Relaxed surfaces of La3SnO6 (R-3)

Miller indices refer to the conventional cell with roughly a = 10.3 Å, c = 11.5 Å. A slab's termination, or an adsorbate's site, needn't be the most stable one. Unless it was free, the lattice is the bulk crystal's, which may come from another functional.

A (21-31) slab (36 La, 72 O and 12 Sn atoms), relaxed in r2SCAN with the first 42 atoms held:
120
Lattice="14.1282 0 0 -1.3327 15.3355 0 0 0 25.3414" pbc="T T F"
Sn 6.176 9.071 11.054
Sn 13.24 9.071 11.054
O -0.455 7.049 11.443
O 6.609 7.049 11.443
O 4.177 8.66 11.568
O 11.241 8.66 11.568
O 4.546 13.664 11.798
O 11.61 13.664 11.798
O 3.391 4.792 11.91
O 10.455 4.792 11.91
O 2.608 0.492 11.974
O 9.672 0.492 11.974
La 0.301 0.082 12.291
La 7.365 0.082 12.291
O 6.146 2.244 12.316
O 13.21 2.244 12.316
La 3.663 2.522 12.516
La 10.727 2.522 12.516
La 1.105 5.322 12.489
La 8.169 5.322 12.489
Sn 2.199 13.606 12.671
Sn 9.263 13.606 12.671
La 2.068 9.355 12.826
La 9.132 9.355 12.826
La 4.627 6.555 12.852
La 11.691 6.555 12.852
O -0.414 9.633 13.025
O 6.65 9.633 13.025
La 5.431 11.795 13.05
La 12.495 11.795 13.05
O 2.341 7.085 13.432
O 9.405 7.085 13.432
O 3.123 11.385 13.367
O 10.187 11.385 13.367
O -0.147 13.549 13.543
O 6.917 13.549 13.543
O 1.554 3.217 13.773
O 8.618 3.217 13.773
O 6.186 4.828 13.899
O 13.25 4.828 13.899
Sn 6.62 2.806 14.288
Sn 13.684 2.806 14.288
Sn 12.511 15.157 7.957
O -0.825 13.332 8.598
O 2.773 14.218 8.576
O 6.544 13.197 8.691
O 10.624 14.682 8.663
O 9.959 10.911 8.754
O 2.939 11.01 8.81
O 5.185 4.928 9.023
O 12.211 4.891 8.997
O 9.391 6.626 8.969
O 2.333 6.664 9.1
O 5.683 8.506 9.138
Sn 10.144 4.652 9.155
La -0.144 6.397 9.189
La 6.914 6.424 9.183
O 12.732 8.434 9.157
Sn 3.149 4.695 9.282
La 10.372 8.701 9.324
La 3.308 8.798 9.339
La 7.745 11.515 9.326
La 0.815 11.699 9.322
La 4.381 12.914 9.415
La 9.862 0.223 9.613
La 2.869 0.321 9.57
La 11.271 12.626 9.632
O 0.4 0.755 9.774
La 6.332 2.764 9.927
La 13.238 2.819 9.923
O 7.679 0.896 10.03
O 4.15 2.101 10.202
O 11.078 2.099 10.175
O 0.523 4.534 10.418
O 7.68 4.572 10.382
O 1.121 9.476 10.518
O 8.203 9.352 10.551
O 5.801 11.073 10.726
O 12.869 11.076 10.659
O 8.87 13.125 10.823
O 1.595 13.102 10.935
O 2.804 14.111 14.406
O 9.656 14.088 14.519
O -0.069 0.803 14.615
O 6.991 0.801 14.683
O 4.61 2.401 14.824
O 11.657 2.525 14.79
O 5.208 7.343 14.924
O 12.179 7.305 14.959
O 1.582 9.776 15.139
O 8.782 9.777 15.166
O 12.18 10.98 15.311
La -0.601 9.113 15.414
La 6.621 9.058 15.418
O 5.331 11.122 15.568
La 9.998 11.653 15.729
La 7.256 14.587 15.71
La 2.862 11.556 15.771
La 0.017 14.298 15.926
La 4.916 0.178 16.02
La 12.115 0.361 16.015
La 2.423 3.079 16.003
La 9.488 3.176 16.017
Sn 2.582 7.182 16.059
O 0.049 3.371 16.203
O 7.127 3.443 16.185
O 3.398 5.213 16.241
La 5.876 5.48 16.152
La 12.946 5.453 16.158
Sn 9.716 7.225 16.186
O 0.546 6.949 16.318
O 7.649 6.986 16.344
O 10.468 5.251 16.372
O 2.792 0.867 16.532
O 9.901 0.966 16.587
O 7.902 12.53 16.678
O 5.224 13.881 16.743
O 11.983 14.015 16.65
O 1.626 12.994 16.765
Sn 6.016 12.055 17.384

A (21-31) slab with F added as an adsorbate (1 F, 36 La, 72 O and 12 Sn atoms, net moment 1 μB), relaxed in r2SCAN with the first 79 atoms held:
121
Lattice="14.1282 0 0 -1.3327 15.3355 0 0 0 25.3414" pbc="T T F"
Sn 12.511 15.157 6.707
O -0.825 13.332 7.348
O 2.773 14.218 7.326
O 6.544 13.197 7.441
O 10.624 14.682 7.413
O 9.959 10.911 7.504
O 2.939 11.01 7.56
O 12.211 4.891 7.747
O 9.391 6.626 7.719
O 5.185 4.928 7.773
Sn 10.144 4.652 7.905
La -0.144 6.397 7.939
La 6.914 6.424 7.933
O 2.333 6.664 7.85
O 12.732 8.434 7.907
O 5.683 8.506 7.888
Sn 3.149 4.695 8.032
La 10.372 8.701 8.074
La 3.308 8.798 8.089
La 7.745 11.515 8.076
La 0.815 11.699 8.072
La 4.381 12.914 8.165
La 2.869 0.321 8.32
La 9.862 0.223 8.363
La 11.271 12.626 8.382
O 0.4 0.755 8.524
La 6.332 2.764 8.677
La 13.238 2.819 8.673
O 7.679 0.896 8.78
O 11.078 2.099 8.925
O 4.15 2.101 8.952
O 7.68 4.572 9.132
O 0.523 4.534 9.168
O 8.203 9.352 9.301
O 1.121 9.476 9.268
O 12.869 11.076 9.409
O 5.801 11.073 9.476
O 8.87 13.125 9.573
O 1.595 13.102 9.685
Sn 6.176 9.071 9.804
Sn 13.24 9.071 9.804
O -0.455 7.049 10.193
O 6.609 7.049 10.193
O 4.177 8.66 10.318
O 11.241 8.66 10.318
O 4.546 13.664 10.548
O 11.61 13.664 10.548
O 2.608 0.492 10.724
O 9.672 0.492 10.724
O 3.391 4.792 10.66
O 10.455 4.792 10.66
La 0.301 0.082 11.041
La 7.365 0.082 11.041
O 6.146 2.244 11.066
O 13.21 2.244 11.066
La 1.105 5.322 11.239
La 8.169 5.322 11.239
La 3.663 2.522 11.266
La 10.727 2.522 11.266
Sn 2.199 13.606 11.421
Sn 9.263 13.606 11.421
La 4.627 6.555 11.602
La 11.691 6.555 11.602
La 2.068 9.355 11.576
La 9.132 9.355 11.576
O -0.414 9.633 11.775
O 6.65 9.633 11.775
La 5.431 11.795 11.8
La 12.495 11.795 11.8
O 3.123 11.385 12.117
O 10.187 11.385 12.117
O 2.341 7.085 12.182
O 9.405 7.085 12.182
O -0.147 13.549 12.293
O 6.917 13.549 12.293
O 1.554 3.217 12.523
O 8.618 3.217 12.523
O 6.186 4.828 12.649
O 13.25 4.828 12.649
Sn 13.692 2.801 12.967
O 3.015 14.148 13.038
Sn 6.604 2.763 13.059
O 9.668 13.935 13.284
O -0.048 0.83 13.379
O 7.041 0.791 13.462
O 11.679 2.585 13.487
O 4.599 2.39 13.567
O 5.162 7.399 13.685
O 11.82 7.522 13.743
O 8.944 9.505 13.941
O 1.51 9.858 13.901
O 12.216 11.088 14.124
La -0.636 9.13 14.17
La 6.577 9.061 14.153
O 5.276 11.107 14.303
Sn 9.694 7.279 14.382
La 9.97 11.659 14.443
La 7.384 14.605 14.437
O 10.365 5.346 14.481
La 2.853 11.631 14.494
La 2.422 3.076 14.738
Sn 2.449 7.126 14.731
La -0.058 14.453 14.718
La 4.877 0.052 14.839
La 9.5 3.201 14.809
O -0.006 3.276 14.943
O 7.101 3.471 14.946
O 3.387 5.222 14.918
La 12.754 5.256 14.931
La 5.873 5.472 14.87
O 0.371 6.86 14.876
O 7.684 6.998 14.858
O 2.758 0.912 15.285
O 10.005 0.964 15.307
La 12.343 1.072 15.332
O 7.903 12.395 15.346
O 1.912 13.346 15.423
O 5.323 13.883 15.509
O 12.155 14.622 15.822
Sn 6.018 12.045 16.117
F 11.54 3.423 16.28

A (21-31) slab with F added as an adsorbate (1 F, 36 La, 72 O and 12 Sn atoms, net moment 1 μB), relaxed in r2SCAN with the first 79 atoms held:
121
Lattice="14.1282 0 0 -1.3327 15.3355 0 0 0 25.3414" pbc="T T F"
Sn 12.511 15.157 6.707
O -0.825 13.332 7.348
O 2.773 14.218 7.326
O 6.544 13.197 7.441
O 10.624 14.682 7.413
O 9.959 10.911 7.504
O 2.939 11.01 7.56
O 12.211 4.891 7.747
O 9.391 6.626 7.719
O 5.185 4.928 7.773
Sn 10.144 4.652 7.905
La -0.144 6.397 7.939
La 6.914 6.424 7.933
O 2.333 6.664 7.85
O 12.732 8.434 7.907
O 5.683 8.506 7.888
Sn 3.149 4.695 8.032
La 10.372 8.701 8.074
La 3.308 8.798 8.089
La 7.745 11.515 8.076
La 0.815 11.699 8.072
La 4.381 12.914 8.165
La 2.869 0.321 8.32
La 9.862 0.223 8.363
La 11.271 12.626 8.382
O 0.4 0.755 8.524
La 6.332 2.764 8.677
La 13.238 2.819 8.673
O 7.679 0.896 8.78
O 11.078 2.099 8.925
O 4.15 2.101 8.952
O 7.68 4.572 9.132
O 0.523 4.534 9.168
O 8.203 9.352 9.301
O 1.121 9.476 9.268
O 12.869 11.076 9.409
O 5.801 11.073 9.476
O 8.87 13.125 9.573
O 1.595 13.102 9.685
Sn 6.176 9.071 9.804
Sn 13.24 9.071 9.804
O -0.455 7.049 10.193
O 6.609 7.049 10.193
O 4.177 8.66 10.318
O 11.241 8.66 10.318
O 4.546 13.664 10.548
O 11.61 13.664 10.548
O 2.608 0.492 10.724
O 9.672 0.492 10.724
O 3.391 4.792 10.66
O 10.455 4.792 10.66
La 0.301 0.082 11.041
La 7.365 0.082 11.041
O 6.146 2.244 11.066
O 13.21 2.244 11.066
La 1.105 5.322 11.239
La 8.169 5.322 11.239
La 3.663 2.522 11.266
La 10.727 2.522 11.266
Sn 2.199 13.606 11.421
Sn 9.263 13.606 11.421
La 4.627 6.555 11.602
La 11.691 6.555 11.602
La 2.068 9.355 11.576
La 9.132 9.355 11.576
O -0.414 9.633 11.775
O 6.65 9.633 11.775
La 5.431 11.795 11.8
La 12.495 11.795 11.8
O 3.123 11.385 12.117
O 10.187 11.385 12.117
O 2.341 7.085 12.182
O 9.405 7.085 12.182
O -0.147 13.549 12.293
O 6.917 13.549 12.293
O 1.554 3.217 12.523
O 8.618 3.217 12.523
O 6.186 4.828 12.649
O 13.25 4.828 12.649
Sn 6.57 2.765 13.049
Sn 13.65 2.802 13.013
O 2.94 14.135 13.078
O 14.008 0.767 13.309
O 9.661 14.056 13.281
O 6.993 0.783 13.434
O 11.6 2.477 13.477
O 4.591 2.396 13.555
O 5.148 7.371 13.733
O 11.946 7.434 13.712
O 8.91 9.615 13.931
O 1.478 9.972 13.927
O 12.173 11.039 14.104
La 6.6 9.067 14.152
La -0.641 9.227 14.257
O 5.287 11.101 14.305
Sn 9.792 7.22 14.425
O 1.157 5.597 14.509
La 2.856 11.691 14.493
La 9.979 11.689 14.474
La 7.206 14.594 14.465
La 9.503 3.164 14.721
La -0.024 14.435 14.67
La 4.759 0.146 14.849
La 12.109 0.422 14.794
La 2.317 3.297 14.761
O 10.452 5.31 14.825
Sn 2.667 6.912 14.763
O 7.165 3.406 14.929
La 6.033 5.461 14.927
La 13.069 5.459 14.948
O 7.787 7.049 14.888
O -0.171 3.168 14.998
O 2.663 1 15.216
O 3.77 5.17 15.216
O 9.883 0.952 15.337
O 7.875 12.447 15.368
O 1.885 13.406 15.457
O 5.213 13.848 15.508
O 11.994 14.079 15.451
F -0.561 7.563 16.019
Sn 5.992 12.03 16.129

A (21-31) slab (36 La, 72 O and 12 Sn atoms), relaxed in r2SCAN with the first 79 atoms held:
120
Lattice="14.1282 0 0 -1.3327 15.3355 0 0 0 25.3414" pbc="T T F"
Sn 12.511 15.157 6.707
O -0.825 13.332 7.348
O 2.773 14.218 7.326
O 6.544 13.197 7.441
O 10.624 14.682 7.413
O 9.959 10.911 7.504
O 2.939 11.01 7.56
O 12.211 4.891 7.747
O 9.391 6.626 7.719
O 5.185 4.928 7.773
Sn 10.144 4.652 7.905
La -0.144 6.397 7.939
La 6.914 6.424 7.933
O 2.333 6.664 7.85
O 12.732 8.434 7.907
O 5.683 8.506 7.888
Sn 3.149 4.695 8.032
La 10.372 8.701 8.074
La 3.308 8.798 8.089
La 7.745 11.515 8.076
La 0.815 11.699 8.072
La 4.381 12.914 8.165
La 2.869 0.321 8.32
La 9.862 0.223 8.363
La 11.271 12.626 8.382
O 0.4 0.755 8.524
La 6.332 2.764 8.677
La 13.238 2.819 8.673
O 7.679 0.896 8.78
O 11.078 2.099 8.925
O 4.15 2.101 8.952
O 7.68 4.572 9.132
O 0.523 4.534 9.168
O 8.203 9.352 9.301
O 1.121 9.476 9.268
O 12.869 11.076 9.409
O 5.801 11.073 9.476
O 8.87 13.125 9.573
O 1.595 13.102 9.685
Sn 6.176 9.071 9.804
Sn 13.24 9.071 9.804
O -0.455 7.049 10.193
O 6.609 7.049 10.193
O 4.177 8.66 10.318
O 11.241 8.66 10.318
O 4.546 13.664 10.548
O 11.61 13.664 10.548
O 2.608 0.492 10.724
O 9.672 0.492 10.724
O 3.391 4.792 10.66
O 10.455 4.792 10.66
La 0.301 0.082 11.041
La 7.365 0.082 11.041
O 6.146 2.244 11.066
O 13.21 2.244 11.066
La 1.105 5.322 11.239
La 8.169 5.322 11.239
La 3.663 2.522 11.266
La 10.727 2.522 11.266
Sn 2.199 13.606 11.421
Sn 9.263 13.606 11.421
La 4.627 6.555 11.602
La 11.691 6.555 11.602
La 2.068 9.355 11.576
La 9.132 9.355 11.576
O -0.414 9.633 11.775
O 6.65 9.633 11.775
La 5.431 11.795 11.8
La 12.495 11.795 11.8
O 3.123 11.385 12.117
O 10.187 11.385 12.117
O 2.341 7.085 12.182
O 9.405 7.085 12.182
O -0.147 13.549 12.293
O 6.917 13.549 12.293
O 1.554 3.217 12.523
O 8.618 3.217 12.523
O 6.186 4.828 12.649
O 13.25 4.828 12.649
Sn 13.673 2.816 13.014
Sn 6.57 2.776 13.052
O 2.933 14.151 13.076
O 9.672 14.076 13.271
O 14.056 0.805 13.358
O 6.976 0.79 13.451
O 11.653 2.522 13.533
O 4.575 2.408 13.578
O 12.186 7.31 13.701
O 5.192 7.35 13.675
O 8.768 9.775 13.908
O 1.553 9.864 13.907
O 12.184 11.007 14.077
La -0.603 9.122 14.166
La 6.602 9.054 14.167
O 5.306 11.126 14.32
La 2.887 11.616 14.506
La 9.968 11.632 14.474
La 7.228 14.594 14.464
La 2.418 3.107 14.748
La 0.006 14.376 14.683
La 12.097 0.381 14.76
La 9.463 3.18 14.751
Sn 2.585 7.198 14.824
La 4.833 0.072 14.859
O 0.034 3.382 14.935
O 7.108 3.443 14.935
La 5.877 5.477 14.898
La 12.943 5.456 14.909
Sn 9.713 7.226 14.903
O 3.396 5.247 15.013
O 10.462 5.256 15.091
O 0.545 6.963 15.072
O 7.642 6.993 15.075
O 2.73 0.91 15.294
O 9.886 0.968 15.33
O 7.902 12.517 15.421
O 1.903 13.314 15.457
O 5.238 13.858 15.539
O 12.054 14.137 15.505
Sn 6.031 12.034 16.15

A (21-31) slab with F added as an adsorbate (1 F, 36 La, 72 O and 12 Sn atoms, net moment 1 μB), relaxed in HSE06+D4 with the first 79 atoms held:
121
Lattice="14.1282 0 0 -1.3327 15.3355 0 0 0 25.3414" pbc="T T F"
Sn 12.511 15.157 6.707
O -0.825 13.332 7.348
O 2.773 14.218 7.326
O 6.544 13.197 7.441
O 10.624 14.682 7.413
O 9.959 10.911 7.504
O 2.939 11.01 7.56
O 12.211 4.891 7.747
O 9.391 6.626 7.719
O 5.185 4.928 7.773
Sn 10.144 4.652 7.905
La -0.144 6.397 7.939
La 6.914 6.424 7.933
O 2.333 6.664 7.85
O 12.732 8.434 7.907
O 5.683 8.506 7.888
Sn 3.149 4.695 8.032
La 10.372 8.701 8.074
La 3.308 8.798 8.089
La 7.745 11.515 8.076
La 0.815 11.699 8.072
La 4.381 12.914 8.165
La 2.869 0.321 8.32
La 9.862 0.223 8.363
La 11.271 12.626 8.382
O 0.4 0.755 8.524
La 6.332 2.764 8.677
La 13.238 2.819 8.673
O 7.679 0.896 8.78
O 11.078 2.099 8.925
O 4.15 2.101 8.952
O 7.68 4.572 9.132
O 0.523 4.534 9.168
O 8.203 9.352 9.301
O 1.121 9.476 9.268
O 12.869 11.076 9.409
O 5.801 11.073 9.476
O 8.87 13.125 9.573
O 1.595 13.102 9.685
Sn 6.176 9.071 9.804
Sn 13.24 9.071 9.804
O -0.455 7.049 10.193
O 6.609 7.049 10.193
O 4.177 8.66 10.318
O 11.241 8.66 10.318
O 4.546 13.664 10.548
O 11.61 13.664 10.548
O 2.608 0.492 10.724
O 9.672 0.492 10.724
O 3.391 4.792 10.66
O 10.455 4.792 10.66
La 0.301 0.082 11.041
La 7.365 0.082 11.041
O 6.146 2.244 11.066
O 13.21 2.244 11.066
La 1.105 5.322 11.239
La 8.169 5.322 11.239
La 3.663 2.522 11.266
La 10.727 2.522 11.266
Sn 2.199 13.606 11.421
Sn 9.263 13.606 11.421
La 4.627 6.555 11.602
La 11.691 6.555 11.602
La 2.068 9.355 11.576
La 9.132 9.355 11.576
O -0.414 9.633 11.775
O 6.65 9.633 11.775
La 5.431 11.795 11.8
La 12.495 11.795 11.8
O 3.123 11.385 12.117
O 10.187 11.385 12.117
O 2.341 7.085 12.182
O 9.405 7.085 12.182
O -0.147 13.549 12.293
O 6.917 13.549 12.293
O 1.554 3.217 12.523
O 8.618 3.217 12.523
O 6.186 4.828 12.649
O 13.25 4.828 12.649
Sn 13.695 2.801 12.947
Sn 6.606 2.762 13.042
O 3.032 14.163 13.004
O -0.051 0.832 13.341
O 9.668 13.929 13.266
O 7.042 0.794 13.428
O 11.686 2.579 13.448
O 4.606 2.384 13.529
O 5.171 7.389 13.658
O 11.809 7.526 13.715
O 8.91 9.529 13.904
O 1.506 9.843 13.871
La -0.644 9.123 14.126
La 6.57 9.055 14.113
O 12.204 11.061 14.087
Sn 9.685 7.251 14.344
O 5.268 11.099 14.267
La 9.953 11.641 14.404
La 7.387 14.609 14.404
O 10.373 5.339 14.473
La 2.842 11.604 14.466
La 2.425 3.072 14.706
Sn 2.434 7.099 14.676
La -0.044 14.471 14.682
La 4.888 0.054 14.78
La 9.498 3.199 14.777
La 5.882 5.473 14.835
O 0.359 6.847 14.825
O 7.682 7 14.821
O 0.001 3.274 14.91
O 7.109 3.473 14.917
O 3.392 5.203 14.879
La 12.762 5.242 14.9
O 2.776 0.913 15.227
O 10.009 0.971 15.24
La 12.339 1.06 15.27
O 7.903 12.415 15.303
O 1.903 13.322 15.353
O 5.334 13.899 15.46
O 12.177 14.645 15.774
Sn 6.022 12.063 16.058
F 11.546 3.403 16.243

A (21-31) slab (36 La, 72 O and 12 Sn atoms), relaxed in HSE06+D4 with the first 79 atoms held:
120
Lattice="14.1282 0 0 -1.3327 15.3355 0 0 0 25.3414" pbc="T T F"
Sn 12.511 15.157 6.707
O -0.825 13.332 7.348
O 2.773 14.218 7.326
O 6.544 13.197 7.441
O 10.624 14.682 7.413
O 9.959 10.911 7.504
O 2.939 11.01 7.56
O 12.211 4.891 7.747
O 9.391 6.626 7.719
O 5.185 4.928 7.773
Sn 10.144 4.652 7.905
La -0.144 6.397 7.939
La 6.914 6.424 7.933
O 2.333 6.664 7.85
O 12.732 8.434 7.907
O 5.683 8.506 7.888
Sn 3.149 4.695 8.032
La 10.372 8.701 8.074
La 3.308 8.798 8.089
La 7.745 11.515 8.076
La 0.815 11.699 8.072
La 4.381 12.914 8.165
La 2.869 0.321 8.32
La 9.862 0.223 8.363
La 11.271 12.626 8.382
O 0.4 0.755 8.524
La 6.332 2.764 8.677
La 13.238 2.819 8.673
O 7.679 0.896 8.78
O 11.078 2.099 8.925
O 4.15 2.101 8.952
O 7.68 4.572 9.132
O 0.523 4.534 9.168
O 8.203 9.352 9.301
O 1.121 9.476 9.268
O 12.869 11.076 9.409
O 5.801 11.073 9.476
O 8.87 13.125 9.573
O 1.595 13.102 9.685
Sn 6.176 9.071 9.804
Sn 13.24 9.071 9.804
O -0.455 7.049 10.193
O 6.609 7.049 10.193
O 4.177 8.66 10.318
O 11.241 8.66 10.318
O 4.546 13.664 10.548
O 11.61 13.664 10.548
O 2.608 0.492 10.724
O 9.672 0.492 10.724
O 3.391 4.792 10.66
O 10.455 4.792 10.66
La 0.301 0.082 11.041
La 7.365 0.082 11.041
O 6.146 2.244 11.066
O 13.21 2.244 11.066
La 1.105 5.322 11.239
La 8.169 5.322 11.239
La 3.663 2.522 11.266
La 10.727 2.522 11.266
Sn 2.199 13.606 11.421
Sn 9.263 13.606 11.421
La 4.627 6.555 11.602
La 11.691 6.555 11.602
La 2.068 9.355 11.576
La 9.132 9.355 11.576
O -0.414 9.633 11.775
O 6.65 9.633 11.775
La 5.431 11.795 11.8
La 12.495 11.795 11.8
O 3.123 11.385 12.117
O 10.187 11.385 12.117
O 2.341 7.085 12.182
O 9.405 7.085 12.182
O -0.147 13.549 12.293
O 6.917 13.549 12.293
O 1.554 3.217 12.523
O 8.618 3.217 12.523
O 6.186 4.828 12.649
O 13.25 4.828 12.649
Sn 6.573 2.778 13.032
Sn 13.672 2.818 12.998
O 2.967 14.2 13.024
O 14.053 0.811 13.323
O 9.679 14.069 13.25
O 6.985 0.796 13.419
O 4.585 2.401 13.54
O 11.659 2.508 13.496
O 5.194 7.346 13.646
O 12.204 7.307 13.67
O 1.551 9.837 13.873
O 8.748 9.772 13.872
O 12.169 10.982 14.046
La 6.588 9.047 14.128
La -0.61 9.116 14.125
O 5.297 11.114 14.285
La 9.95 11.602 14.434
La 7.237 14.603 14.432
La 2.876 11.569 14.481
La 12.101 0.371 14.701
La 2.413 3.102 14.716
La 9.458 3.169 14.718
La 0.017 14.399 14.652
La 4.856 0.091 14.789
Sn 2.57 7.171 14.767
Sn 9.685 7.194 14.812
O 0.038 3.388 14.906
O 7.11 3.442 14.906
La 5.874 5.473 14.862
La 12.945 5.456 14.875
O 3.4 5.224 14.965
O 10.462 5.236 15.025
O 0.539 6.949 15.033
O 7.621 6.989 15.028
O 2.756 0.911 15.241
O 9.899 0.967 15.276
O 7.901 12.525 15.365
O 1.877 13.266 15.369
O 5.26 13.886 15.493
O 12.085 14.185 15.486
Sn 6.032 12.056 16.088

A (21-31) slab with CO added as an adsorbate (1 C, 36 La, 73 O and 12 Sn atoms), relaxed in r2SCAN with the first 79 atoms held:
122
Lattice="14.1282 0 0 -1.3327 15.3355 0 0 0 25.3414" pbc="T T F"
Sn 12.511 15.157 6.707
O -0.825 13.332 7.348
O 2.773 14.218 7.326
O 6.544 13.197 7.441
O 10.624 14.682 7.413
O 9.959 10.911 7.504
O 2.939 11.01 7.56
O 12.211 4.891 7.747
O 9.391 6.626 7.719
O 5.185 4.928 7.773
Sn 10.144 4.652 7.905
La -0.144 6.397 7.939
La 6.914 6.424 7.933
O 2.333 6.664 7.85
O 12.732 8.434 7.907
O 5.683 8.506 7.888
Sn 3.149 4.695 8.032
La 10.372 8.701 8.074
La 3.308 8.798 8.089
La 7.745 11.515 8.076
La 0.815 11.699 8.072
La 4.381 12.914 8.165
La 2.869 0.321 8.32
La 9.862 0.223 8.363
La 11.271 12.626 8.382
O 0.4 0.755 8.524
La 6.332 2.764 8.677
La 13.238 2.819 8.673
O 7.679 0.896 8.78
O 11.078 2.099 8.925
O 4.15 2.101 8.952
O 7.68 4.572 9.132
O 0.523 4.534 9.168
O 8.203 9.352 9.301
O 1.121 9.476 9.268
O 12.869 11.076 9.409
O 5.801 11.073 9.476
O 8.87 13.125 9.573
O 1.595 13.102 9.685
Sn 6.176 9.071 9.804
Sn 13.24 9.071 9.804
O -0.455 7.049 10.193
O 6.609 7.049 10.193
O 4.177 8.66 10.318
O 11.241 8.66 10.318
O 4.546 13.664 10.548
O 11.61 13.664 10.548
O 2.608 0.492 10.724
O 9.672 0.492 10.724
O 3.391 4.792 10.66
O 10.455 4.792 10.66
La 0.301 0.082 11.041
La 7.365 0.082 11.041
O 6.146 2.244 11.066
O 13.21 2.244 11.066
La 1.105 5.322 11.239
La 8.169 5.322 11.239
La 3.663 2.522 11.266
La 10.727 2.522 11.266
Sn 2.199 13.606 11.421
Sn 9.263 13.606 11.421
La 4.627 6.555 11.602
La 11.691 6.555 11.602
La 2.068 9.355 11.576
La 9.132 9.355 11.576
O -0.414 9.633 11.775
O 6.65 9.633 11.775
La 5.431 11.795 11.8
La 12.495 11.795 11.8
O 3.123 11.385 12.117
O 10.187 11.385 12.117
O 2.341 7.085 12.182
O 9.405 7.085 12.182
O -0.147 13.549 12.293
O 6.917 13.549 12.293
O 1.554 3.217 12.523
O 8.618 3.217 12.523
O 6.186 4.828 12.649
O 13.25 4.828 12.649
Sn 6.593 2.815 13.032
Sn 13.652 2.799 13.022
O 2.949 13.974 13.16
O 13.828 0.761 13.326
O 9.6 14.14 13.256
O 6.943 0.801 13.432
O 4.582 2.378 13.581
O 11.616 2.59 13.557
O 5.247 7.352 13.659
O 12.221 7.381 13.692
O 1.667 9.648 13.869
O 8.814 9.755 13.93
O 12.38 11.243 14.093
La 6.666 9.079 14.173
La -0.561 9.175 14.182
O 5.341 11.121 14.333
La 7.256 14.601 14.443
La 2.861 11.514 14.488
La 10.026 11.811 14.519
O 2.406 0.363 14.558
La 4.954 0.205 14.69
Sn 2.578 7.263 14.739
La 12.073 0.407 14.828
La 2.429 3.194 14.754
La 9.489 3.238 14.75
La -0.447 13.641 14.769
O 0.076 3.392 14.924
O 7.106 3.454 14.917
O 3.38 5.232 14.864
La 5.887 5.513 14.902
La 12.958 5.498 14.887
Sn 9.727 7.285 14.942
O 0.549 7.014 15.047
O 10.499 5.301 15.086
O 7.672 6.99 15.109
O 9.886 1.004 15.301
O 7.866 12.558 15.413
O 11.385 13.678 15.396
O 1.172 12.388 15.485
O 5.17 13.916 15.46
C 2.234 0.449 15.863
Sn 5.985 12.088 16.131
O 3.071 1.3 16.392

A (21-31) slab with CO added as an adsorbate (1 C, 36 La, 73 O and 12 Sn atoms), relaxed in r2SCAN with the first 79 atoms held:
122
Lattice="14.1282 0 0 -1.3327 15.3355 0 0 0 25.3414" pbc="T T F"
Sn 12.511 15.157 6.707
O -0.825 13.332 7.348
O 2.773 14.218 7.326
O 6.544 13.197 7.441
O 10.624 14.682 7.413
O 9.959 10.911 7.504
O 2.939 11.01 7.56
O 12.211 4.891 7.747
O 9.391 6.626 7.719
O 5.185 4.928 7.773
Sn 10.144 4.652 7.905
La -0.144 6.397 7.939
La 6.914 6.424 7.933
O 2.333 6.664 7.85
O 12.732 8.434 7.907
O 5.683 8.506 7.888
Sn 3.149 4.695 8.032
La 10.372 8.701 8.074
La 3.308 8.798 8.089
La 7.745 11.515 8.076
La 0.815 11.699 8.072
La 4.381 12.914 8.165
La 2.869 0.321 8.32
La 9.862 0.223 8.363
La 11.271 12.626 8.382
O 0.4 0.755 8.524
La 6.332 2.764 8.677
La 13.238 2.819 8.673
O 7.679 0.896 8.78
O 11.078 2.099 8.925
O 4.15 2.101 8.952
O 7.68 4.572 9.132
O 0.523 4.534 9.168
O 8.203 9.352 9.301
O 1.121 9.476 9.268
O 12.869 11.076 9.409
O 5.801 11.073 9.476
O 8.87 13.125 9.573
O 1.595 13.102 9.685
Sn 6.176 9.071 9.804
Sn 13.24 9.071 9.804
O -0.455 7.049 10.193
O 6.609 7.049 10.193
O 4.177 8.66 10.318
O 11.241 8.66 10.318
O 4.546 13.664 10.548
O 11.61 13.664 10.548
O 2.608 0.492 10.724
O 9.672 0.492 10.724
O 3.391 4.792 10.66
O 10.455 4.792 10.66
La 0.301 0.082 11.041
La 7.365 0.082 11.041
O 6.146 2.244 11.066
O 13.21 2.244 11.066
La 1.105 5.322 11.239
La 8.169 5.322 11.239
La 3.663 2.522 11.266
La 10.727 2.522 11.266
Sn 2.199 13.606 11.421
Sn 9.263 13.606 11.421
La 4.627 6.555 11.602
La 11.691 6.555 11.602
La 2.068 9.355 11.576
La 9.132 9.355 11.576
O -0.414 9.633 11.775
O 6.65 9.633 11.775
La 5.431 11.795 11.8
La 12.495 11.795 11.8
O 3.123 11.385 12.117
O 10.187 11.385 12.117
O 2.341 7.085 12.182
O 9.405 7.085 12.182
O -0.147 13.549 12.293
O 6.917 13.549 12.293
O 1.554 3.217 12.523
O 8.618 3.217 12.523
O 6.186 4.828 12.649
O 13.25 4.828 12.649
Sn 6.575 2.781 13.044
Sn 13.673 2.817 13.008
O 2.624 13.911 13.297
O 9.677 14.106 13.26
O 6.974 0.783 13.418
O 14.047 0.79 13.351
O 11.653 2.522 13.521
O 4.588 2.42 13.57
O 12.183 7.315 13.705
O 5.197 7.352 13.673
O 1.575 9.843 13.887
O 8.773 9.769 13.907
O 12.199 11.002 14.06
La -0.598 9.121 14.173
La 6.611 9.054 14.173
O 5.265 11.116 14.31
La 7.289 14.614 14.437
La 2.891 11.586 14.453
La 9.99 11.646 14.474
La -0.06 14.337 14.6
La 2.409 3.064 14.738
La 12.096 0.426 14.774
La 9.458 3.205 14.758
Sn 2.588 7.175 14.81
La 4.916 0.117 14.901
O 0.019 3.355 14.935
O 7.106 3.435 14.932
La 5.869 5.474 14.896
La 12.946 5.456 14.911
Sn 9.715 7.237 14.893
O 3.391 5.221 14.975
O 2.671 0.827 15.067
O 10.474 5.264 15.087
O 0.546 6.953 15.054
O 7.643 6.986 15.064
O 9.91 1.01 15.348
O 7.926 12.513 15.386
O 12.005 14.072 15.368
O 5.353 13.911 15.472
Sn 6.041 12.077 16.129
O 1.304 12.676 16.138
C 2.33 13.5 16.18
O 2.483 14.369 17.058
